Relaxed structures: Cmcm YGe(001) on Pmc21 InGaN2(010) [wurtzite (10-10)]

3 cells of YGe(001) on 4 of InGaN2(010), with [310] along [20-1]; the film is strained by +4.2% and +2.0% in the plane and −1.8% along its normal. The learned potential PET-MAD placed the film on the substrate, for up to three pairs of terminations. DFT then relaxed up to 6 Å on each side of the interface, with the rest of the substrate held and the rest of the film rigid, and the same atoms of each slab alone.

The strained slab of Cmcm YGe(001) alone (18 Ge and 18 Y atoms), relaxed in r2SCAN+rVV10:
36
Lattice="6.6822 5.4497 0 -6.6822 5.4497 0 0 0 23.04" pbc="T T F"
Ge -0.529 3.416 6.534
Ge 3.926 3.416 6.534
Ge 1.698 8.868 6.534
Y -2.756 5.468 6.677
Y 1.698 5.466 6.676
Y 6.153 5.468 6.677
Y -2.757 2.555 8.551
Y 1.698 2.555 8.552
Ge -4.984 4.93 8.583
Ge -0.529 4.93 8.583
Ge 3.925 4.93 8.583
Y -0.528 8.005 8.551
Ge -0.529 3.137 10.542
Y -2.757 5.583 10.524
Y 1.697 5.583 10.524
Y 6.152 5.583 10.524
Ge -2.756 8.587 10.542
Ge 1.699 8.587 10.542
Y -2.755 2.599 12.476
Y 1.7 2.599 12.476
Ge -4.987 5.02 12.473
Ge -0.532 5.02 12.473
Ge 3.923 5.02 12.473
Y -0.528 8.049 12.476
Ge -0.529 3.169 14.441
Ge -2.757 8.618 14.441
Ge 1.698 8.618 14.441
Y -2.757 5.587 14.485
Y 1.698 5.587 14.485
Y 6.153 5.587 14.485
Y -2.757 2.679 16.352
Y 1.698 2.679 16.352
Y -0.53 8.129 16.352
Ge -4.98 4.755 16.453
Ge -0.525 4.755 16.453
Ge 3.93 4.755 16.453

The interface (32 Ga, 18 Ge, 32 In, 64 N and 18 Y atoms), relaxed in r2SCAN+rVV10:
164
Lattice="6.6822 5.4497 0 -6.6822 5.4497 0 0 0 48" pbc="T T F"
N -1.671 3.511 7.203
N 1.67 3.511 7.203
N -1.671 8.96 7.203
N 1.67 8.96 7.203
Ga -5.015 5.277 7.568
Ga -1.673 5.277 7.568
Ga 1.668 5.277 7.568
Ga 5.009 5.277 7.568
In -3.34 2.744 8.15
In 0.001 2.744 8.15
In 3.342 2.744 8.15
In 0.001 8.194 8.15
N -0.003 0.595 8.152
N -3.344 6.044 8.152
N -0.003 6.044 8.152
N 3.338 6.044 8.152
N -3.343 3.261 10.314
N -0.002 3.261 10.314
N 3.34 3.261 10.314
In -3.344 5.421 10.303
In -0.003 5.421 10.303
In 3.338 5.421 10.303
N -0.002 8.711 10.314
In -0.003 10.87 10.303
Ga -1.671 2.728 11.216
Ga 1.67 2.728 11.216
Ga -1.671 8.178 11.216
Ga 1.67 8.178 11.216
N -5.014 6.23 11.326
N -1.673 6.23 11.326
N 1.668 6.23 11.326
N 5.009 6.23 11.326
N -1.671 3.499 13.005
N 1.671 3.499 13.005
N -1.671 8.948 13.005
N 1.671 8.948 13.005
Ga -5.012 5.442 13.103
Ga -1.671 5.442 13.103
Ga 1.671 5.442 13.103
Ga 5.012 5.442 13.103
N 0 0.553 14.012
N -3.341 6.003 14.012
N 0 6.003 14.012
N 3.341 6.003 14.012
In 0 2.724 14.078
In -3.341 8.173 14.078
In 0 8.173 14.078
In 3.341 8.173 14.078
In -3.341 5.449 16.102
In 0 5.449 16.102
In 3.341 5.448 16.102
In 0 10.898 16.102
N -3.341 3.278 16.168
N 0 3.278 16.168
N 3.341 3.278 16.168
N 0 8.728 16.168
Ga -1.671 2.717 17.077
Ga 1.671 2.717 17.077
Ga -1.671 8.167 17.077
Ga 1.671 8.167 17.077
N -5.012 6.223 17.175
N -1.671 6.223 17.175
N 1.671 6.223 17.175
N 5.012 6.223 17.175
N -1.671 3.499 18.853
N 1.671 3.499 18.853
N -1.671 8.948 18.853
N 1.671 8.948 18.853
Ga -5.012 5.442 18.952
Ga -1.671 5.442 18.952
Ga 1.671 5.442 18.952
Ga 5.012 5.442 18.952
N 0 0.553 19.861
In 0 2.724 19.927
N -3.341 6.003 19.861
N 0 6.003 19.861
N 3.341 6.003 19.861
In -3.341 8.173 19.927
In 0 8.173 19.927
In 3.341 8.173 19.927
N -3.341 3.278 22.016
N 0 3.278 22.016
N 3.341 3.278 22.016
In -3.341 5.449 21.95
In 0 5.449 21.95
In 3.341 5.448 21.95
N 0 8.728 22.016
In 0 10.898 21.95
Ga -1.671 2.717 22.925
Ga 1.671 2.717 22.925
Ga -1.671 8.167 22.925
Ga 1.671 8.167 22.925
N -5.012 6.223 23.024
N -1.671 6.223 23.024
N 1.671 6.223 23.024
N 5.012 6.223 23.024
N -1.677 3.492 24.709
N 1.677 3.492 24.709
N -1.677 8.953 24.685
N 1.677 8.953 24.684
Ga -5.006 5.447 24.786
Ga -1.677 5.432 24.812
Ga 1.677 5.431 24.813
Ga 5.006 5.447 24.787
N 0 0.592 25.642
N -0.001 5.949 25.744
N -3.354 5.994 25.724
N 3.353 5.992 25.725
In 0 8.105 25.673
In -0.001 2.76 25.806
In -3.33 8.163 25.771
In 3.329 8.161 25.769
N -0.001 8.725 27.714
In 0.001 10.88 27.667
In -3.416 5.441 27.83
In 3.414 5.441 27.834
N -3.397 3.279 27.867
N -0.002 3.272 27.939
N 3.394 3.279 27.871
In -0.002 5.43 27.895
Ga -1.581 8.163 28.699
Ga 1.581 8.163 28.696
Ga -1.742 2.681 28.798
Ga 1.738 2.68 28.8
N -1.73 6.241 28.843
N 1.725 6.242 28.844
N -5.107 6.183 28.93
N 5.107 6.184 28.924
Y -0.008 0.866 30.642
Ge -0.015 8.659 30.892
Y -2.253 6.294 30.99
Y 2.214 6.293 30.998
Ge -2.259 3.328 31.134
Ge 2.228 3.331 31.139
Ge -4.522 6.978 32.933
Ge -0.02 6.991 32.893
Ge 4.489 6.979 32.93
Y -4.507 3.925 32.977
Y -0.018 3.907 33.017
Y 4.475 3.926 32.979
Y -0.018 0.885 34.913
Ge -2.257 3.341 34.92
Ge 2.224 3.342 34.92
Y -2.249 6.348 34.915
Y 2.213 6.349 34.914
Ge -0.016 8.813 34.936
Y -4.47 3.838 36.839
Y -0.015 3.838 36.839
Y 4.439 3.838 36.839
Ge -4.474 6.867 36.835
Ge -0.02 6.867 36.835
Ge 4.435 6.867 36.835
Y -0.017 0.85 38.848
Ge -2.245 3.268 38.804
Ge 2.21 3.268 38.804
Y -2.245 6.3 38.848
Y 2.21 6.3 38.848
Ge -0.017 8.718 38.804
Y -4.472 3.758 40.715
Y -0.017 3.758 40.715
Y 4.438 3.758 40.715
Ge -4.468 7.132 40.816
Ge -0.013 7.132 40.816
Ge 4.442 7.132 40.816
